Relaxed structures from a DFT study of HI adsorbed on Al-terminated γ-TiAl(110)

They can include metastable forms and reference structures, such as a clean host or a free molecule. Learned potentials proposed many of the starting structures, and made any amorphous part.

A slab (Al48HITi36), relaxed in rev-vdW-DF2 with the first 48 atoms held:
86
Lattice="12.1905 0 0 -4.0635 11.2331 0 0 0 27.5" pbc="T T F"
Al 0 1.404 6
Al 4.064 1.404 6
Al 8.127 1.404 6
Al 0 4.212 6
Al 4.064 4.212 6
Al 8.127 4.212 6
Al 0 7.021 6
Al 4.064 7.021 6
Al 8.127 7.021 6
Al 0 9.829 6
Al 4.064 9.829 6
Al 8.127 9.829 6
Ti 2.032 0 7.404
Ti 6.095 0 7.404
Ti 10.159 0 7.404
Ti 2.032 2.808 7.404
Ti 6.095 2.808 7.404
Ti 10.159 2.808 7.404
Ti -2.032 5.617 7.404
Ti 2.032 5.617 7.404
Ti 6.095 5.617 7.404
Ti -2.032 8.425 7.404
Ti 2.032 8.425 7.404
Ti 6.095 8.425 7.404
Al 0 1.404 8.808
Al 4.064 1.404 8.808
Al 8.127 1.404 8.808
Al 0 4.212 8.808
Al 4.064 4.212 8.808
Al 8.127 4.212 8.808
Al 0 7.021 8.808
Al 4.064 7.021 8.808
Al 8.127 7.021 8.808
Al 0 9.829 8.808
Al 4.064 9.829 8.808
Al 8.127 9.829 8.808
Ti 2.032 0 10.212
Ti 6.095 0 10.212
Ti 10.159 0 10.212
Ti 2.032 2.808 10.212
Ti 6.095 2.808 10.212
Ti 10.159 2.808 10.212
Ti -2.032 5.617 10.212
Ti 2.032 5.617 10.212
Ti 6.095 5.617 10.212
Ti -2.032 8.425 10.212
Ti 2.032 8.425 10.212
Ti 6.095 8.425 10.212
Al -0.001 1.403 11.636
Al 4.064 1.405 11.636
Al 8.127 1.404 11.637
Al 0 4.212 11.636
Al 4.064 4.213 11.637
Al 8.127 4.213 11.636
Al 0 7.021 11.636
Al 4.063 7.021 11.635
Al 8.127 7.021 11.635
Al 0 9.83 11.636
Al 4.063 9.829 11.637
Al 8.127 9.828 11.637
Ti 2.033 0.001 13.048
Ti 6.095 0.002 13.048
Ti 2.031 2.808 13.049
Ti 10.158 2.807 13.048
Ti -2.03 5.616 13.048
Ti 2.03 5.616 13.049
Ti -2.03 8.426 13.049
Ti 2.03 8.425 13.049
Ti 6.096 2.813 13.05
Ti 6.096 5.622 13.058
Ti 6.095 8.42 13.058
Ti 6.094 11.229 13.05
Al -0.001 1.403 14.369
Al 4.064 1.406 14.369
Al 8.127 1.404 14.37
Al -0.001 4.211 14.369
Al 4.06 4.213 14.369
Al 8.131 4.212 14.369
Al 0 7.021 14.37
Al 4.045 7.021 14.372
Al 8.146 7.021 14.372
Al 0.001 9.831 14.369
Al 4.059 9.829 14.369
Al 8.131 9.829 14.369
I 6.089 7.022 17.328
H 6.087 7.025 18.983

A slab (Al48HITi36), relaxed in rev-vdW-DF2 with the first 48 atoms held:
86
Lattice="12.1905 0 0 -4.0635 11.2331 0 0 0 27.5" pbc="T T F"
Al 0 1.404 6
Al 4.064 1.404 6
Al 8.127 1.404 6
Al 0 4.212 6
Al 4.064 4.212 6
Al 8.127 4.212 6
Al 0 7.021 6
Al 4.064 7.021 6
Al 8.127 7.021 6
Al 0 9.829 6
Al 4.064 9.829 6
Al 8.127 9.829 6
Ti 2.032 0 7.404
Ti 6.095 0 7.404
Ti 10.159 0 7.404
Ti 2.032 2.808 7.404
Ti 6.095 2.808 7.404
Ti 10.159 2.808 7.404
Ti -2.032 5.617 7.404
Ti 2.032 5.617 7.404
Ti 6.095 5.617 7.404
Ti -2.032 8.425 7.404
Ti 2.032 8.425 7.404
Ti 6.095 8.425 7.404
Al 0 1.404 8.808
Al 4.064 1.404 8.808
Al 8.127 1.404 8.808
Al 0 4.212 8.808
Al 4.064 4.212 8.808
Al 8.127 4.212 8.808
Al 0 7.021 8.808
Al 4.064 7.021 8.808
Al 8.127 7.021 8.808
Al 0 9.829 8.808
Al 4.064 9.829 8.808
Al 8.127 9.829 8.808
Ti 2.032 0 10.212
Ti 6.095 0 10.212
Ti 10.159 0 10.212
Ti 2.032 2.808 10.212
Ti 6.095 2.808 10.212
Ti 10.159 2.808 10.212
Ti -2.032 5.617 10.212
Ti 2.032 5.617 10.212
Ti 6.095 5.617 10.212
Ti -2.032 8.425 10.212
Ti 2.032 8.425 10.212
Ti 6.095 8.425 10.212
Al 0 1.404 11.635
Al 4.064 1.404 11.635
Al 8.127 1.404 11.636
Al 0 4.212 11.637
Al 4.063 4.212 11.637
Al 8.127 4.213 11.636
Al 0 7.021 11.637
Al 4.063 7.02 11.636
Al 8.128 7.022 11.636
Al 0 9.83 11.637
Al 4.063 9.828 11.636
Al 8.127 9.83 11.637
Ti 6.097 0 13.049
Ti 10.157 -0.001 13.049
Ti 6.097 2.809 13.049
Ti 10.157 2.809 13.049
Ti -2.032 5.618 13.048
Ti 6.096 5.617 13.048
Ti 2.031 8.424 13.048
Ti 6.095 8.425 13.048
Ti 2.032 0.006 13.058
Ti 2.032 2.803 13.058
Ti 2.031 5.612 13.051
Ti -2.031 8.429 13.05
Al -0.018 1.404 14.372
Al 4.082 1.405 14.372
Al 8.127 1.404 14.37
Al -0.004 4.213 14.369
Al 4.067 4.213 14.369
Al 8.128 4.214 14.369
Al 0 7.021 14.37
Al 4.063 7.019 14.369
Al 8.128 7.023 14.369
Al 0.004 9.829 14.369
Al 4.063 9.828 14.369
Al 8.123 9.829 14.369
I 2.035 1.412 17.329
H 2.033 1.412 18.984

A slab (Al48HITi36), relaxed in rev-vdW-DF2 with the first 48 atoms held:
86
Lattice="12.1905 0 0 -4.0635 11.2331 0 0 0 27.5" pbc="T T F"
Al 0 1.404 6
Al 4.064 1.404 6
Al 8.127 1.404 6
Al 0 4.212 6
Al 4.064 4.212 6
Al 8.127 4.212 6
Al 0 7.021 6
Al 4.064 7.021 6
Al 8.127 7.021 6
Al 0 9.829 6
Al 4.064 9.829 6
Al 8.127 9.829 6
Ti 2.032 0 7.404
Ti 6.095 0 7.404
Ti 10.159 0 7.404
Ti 2.032 2.808 7.404
Ti 6.095 2.808 7.404
Ti 10.159 2.808 7.404
Ti -2.032 5.617 7.404
Ti 2.032 5.617 7.404
Ti 6.095 5.617 7.404
Ti -2.032 8.425 7.404
Ti 2.032 8.425 7.404
Ti 6.095 8.425 7.404
Al 0 1.404 8.808
Al 4.064 1.404 8.808
Al 8.127 1.404 8.808
Al 0 4.212 8.808
Al 4.064 4.212 8.808
Al 8.127 4.212 8.808
Al 0 7.021 8.808
Al 4.064 7.021 8.808
Al 8.127 7.021 8.808
Al 0 9.829 8.808
Al 4.064 9.829 8.808
Al 8.127 9.829 8.808
Ti 2.032 0 10.212
Ti 6.095 0 10.212
Ti 10.159 0 10.212
Ti 2.032 2.808 10.212
Ti 6.095 2.808 10.212
Ti 10.159 2.808 10.212
Ti -2.032 5.617 10.212
Ti 2.032 5.617 10.212
Ti 6.095 5.617 10.212
Ti -2.032 8.425 10.212
Ti 2.032 8.425 10.212
Ti 6.095 8.425 10.212
Al 0 1.404 11.636
Al 4.063 1.404 11.635
Al 8.127 1.404 11.635
Al 0 4.214 11.636
Al 4.064 4.212 11.636
Al 8.127 4.212 11.636
Al 0.001 7.022 11.636
Al 4.064 7.021 11.637
Al 8.126 7.019 11.636
Al 0 9.83 11.637
Al 4.064 9.83 11.637
Al 8.127 9.828 11.636
Ti 2.03 0 13.049
Ti 10.16 0 13.049
Ti 2.031 2.809 13.048
Ti 10.161 2.809 13.049
Ti -2.031 5.617 13.048
Ti 2.032 5.618 13.049
Ti -2.033 8.425 13.048
Ti 6.095 8.424 13.048
Ti 6.096 0.006 13.058
Ti 6.095 2.803 13.057
Ti 6.094 5.612 13.05
Ti 2.033 8.43 13.051
Al 0 1.405 14.371
Al 4.045 1.404 14.371
Al 8.146 1.404 14.372
Al 0.001 4.214 14.369
Al 4.06 4.213 14.369
Al 8.131 4.212 14.369
Al 0.001 7.023 14.369
Al 4.064 7.021 14.37
Al 8.126 7.019 14.369
Al -0.004 9.829 14.369
Al 4.068 9.829 14.369
Al 8.126 9.828 14.369
I 6.112 1.439 17.327
H 6.132 1.453 18.982

A slab (Al48HITi36), relaxed in rev-vdW-DF2 with the first 48 atoms held:
86
Lattice="12.1905 0 0 -4.0635 11.2331 0 0 0 27.5" pbc="T T F"
Al 0 1.404 6
Al 4.064 1.404 6
Al 8.127 1.404 6
Al 0 4.212 6
Al 4.064 4.212 6
Al 8.127 4.212 6
Al 0 7.021 6
Al 4.064 7.021 6
Al 8.127 7.021 6
Al 0 9.829 6
Al 4.064 9.829 6
Al 8.127 9.829 6
Ti 2.032 0 7.404
Ti 6.095 0 7.404
Ti 10.159 0 7.404
Ti 2.032 2.808 7.404
Ti 6.095 2.808 7.404
Ti 10.159 2.808 7.404
Ti -2.032 5.617 7.404
Ti 2.032 5.617 7.404
Ti 6.095 5.617 7.404
Ti -2.032 8.425 7.404
Ti 2.032 8.425 7.404
Ti 6.095 8.425 7.404
Al 0 1.404 8.808
Al 4.064 1.404 8.808
Al 8.127 1.404 8.808
Al 0 4.212 8.808
Al 4.064 4.212 8.808
Al 8.127 4.212 8.808
Al 0 7.021 8.808
Al 4.064 7.021 8.808
Al 8.127 7.021 8.808
Al 0 9.829 8.808
Al 4.064 9.829 8.808
Al 8.127 9.829 8.808
Ti 2.032 0 10.212
Ti 6.095 0 10.212
Ti 10.159 0 10.212
Ti 2.032 2.808 10.212
Ti 6.095 2.808 10.212
Ti 10.159 2.808 10.212
Ti -2.032 5.617 10.212
Ti 2.032 5.617 10.212
Ti 6.095 5.617 10.212
Ti -2.032 8.425 10.212
Ti 2.032 8.425 10.212
Ti 6.095 8.425 10.212
Al 0 1.405 11.637
Al 4.063 1.403 11.636
Al 8.127 1.405 11.637
Al 0 4.213 11.635
Al 4.063 4.212 11.636
Al 8.127 4.212 11.635
Al 0 7.02 11.637
Al 4.064 7.022 11.636
Al 8.127 7.02 11.636
Al -0.001 9.828 11.636
Al 4.064 9.83 11.636
Al 8.127 9.829 11.637
Ti 6.094 0 13.048
Ti 2.033 2.808 13.049
Ti 6.093 2.808 13.049
Ti 2.033 5.617 13.049
Ti 6.094 5.617 13.049
Ti 2.033 8.425 13.048
Ti 6.095 8.426 13.048
Ti -2.032 11.232 13.048
Ti 10.16 0.004 13.05
Ti 10.159 2.813 13.058
Ti 10.159 5.611 13.057
Ti -2.033 8.42 13.051
Al 0.004 1.404 14.369
Al 4.063 1.403 14.369
Al 8.123 1.404 14.369
Al 0.018 4.213 14.372
Al 4.064 4.212 14.371
Al 8.109 4.212 14.371
Al 0.004 7.021 14.369
Al 4.064 7.022 14.369
Al 8.123 7.021 14.369
Al -0.001 9.827 14.369
Al 4.064 9.831 14.369
Al 8.127 9.829 14.37
I 10.157 4.209 17.329
H 10.159 4.207 18.984
